Relaxed surfaces of NpCoSb2 (P4/nmm)

Miller indices refer to the conventional cell with roughly a = 4.4 Å, c = 9.5 Å. A slab's termination, or an adsorbate's site, needn't be the most stable one. Unless it was free, the lattice is the bulk crystal's, which may come from another functional.

A (001) slab with H added as an adsorbate (4 Co, 1 H, 4 Np and 8 Sb atoms, net moment 0.1 μB), relaxed in RPBE with the first 8 atoms held:
17
Lattice="6.2187 0 0 0 6.2371 0 0 0 22.1405" pbc="T T F"
Np 4.87 0 6.696
Np 1.761 3.119 6.696
Sb 1.778 0 7.06
Sb 4.887 3.119 7.06
Co 0.132 1.407 8.563
Co 3.242 1.712 8.563
Co 3.242 4.525 8.563
Co 0.132 4.83 8.563
Sb 4.689 0.02 10.029
Sb 1.539 3.088 10.022
Np 4.625 3.145 10.751
Np 1.579 6.175 10.754
H 3.03 4.582 11.854
Sb 3.027 1.52 13.226
Sb 6.191 4.596 13.247
Sb 0.079 1.656 13.4
Sb 3.31 4.879 13.726

A (001) slab (4 Co, 4 Np and 8 Sb atoms), relaxed in RPBE with the first 8 atoms held:
16
Lattice="6.2187 0 0 0 6.2371 0 0 0 22.1405" pbc="T T F"
Np 4.87 0 6.696
Np 1.761 3.119 6.696
Sb 1.778 0 7.06
Sb 4.887 3.119 7.06
Co 0.132 1.407 8.563
Co 3.242 1.712 8.563
Co 3.242 4.525 8.563
Co 0.132 4.83 8.563
Sb 1.564 3.112 10.044
Sb 4.674 6.23 10.044
Np 4.666 3.104 10.67
Np 1.556 6.223 10.67
Sb 3.044 1.471 13.16
Sb 6.153 4.589 13.161
Sb 3.194 4.76 13.349
Sb 0.085 1.641 13.351

A (001) slab with CO added as an adsorbate (1 C, 4 Co, 4 Np, 1 O and 8 Sb atoms, net moment 0.3 μB), relaxed in RPBE with the first 8 atoms held:
18
Lattice="6.2187 0 0 0 6.2371 0 0 0 22.1405" pbc="T T F"
Sb 3.082 1.487 6.363
Sb 6.192 1.632 6.363
Sb 6.192 4.605 6.363
Sb 3.082 4.75 6.363
Np 1.541 0 8.914
Np 4.65 3.119 8.914
Sb 4.669 0 9.681
Sb 1.56 3.119 9.681
Co 0.107 1.431 11.137
Co 3.218 1.686 11.127
Co 3.219 4.551 11.126
Co 0.106 4.805 11.137
Sb 4.867 3.118 12.598
Sb 1.753 6.236 12.592
Np 4.844 6.236 13.002
Np 1.775 3.118 13.051
C 1.894 3.138 15.52
O 1.916 3.144 16.682
